Relaxed crystal structures

Ba3H5I (Cmcm), relaxed in r2SCAN:
{"group": "Cmcm", "cell": {"a": 4.371, "b": 14.121, "c": 12.807}, "sites": [["Ba", "4c", 0, 0.0897, 0.25], ["Ba", "8f", 0, 0.3762, 0.0351], ["H", "4a", 0, 0, 0], ["H", "8f", 0, 0.1911, 0.0648], ["H", "8f", 0, 0.4617, 0.6443], ["I", "4c", 0, 0.8138, 0.25]]}

Ba6AsH6I3 (R-3m), relaxed in r2SCAN:
{"group": "R-3m", "cell": {"a": 4.611, "c": 73.999}, "sites": [["As", "3a", 0, 0, 0], ["Ba", "6c", 0, 0, 0.6906], ["Ba", "6c", 0, 0, 0.0927], ["Ba", "6c", 0, 0, 0.7993], ["I", "6c", 0, 0, 0.392], ["I", "3b", 0, 0, 0.5], ["H", "6c", 0, 0, 0.446], ["H", "6c", 0, 0, 0.1284], ["H", "6c", 0, 0, 0.7636]]}
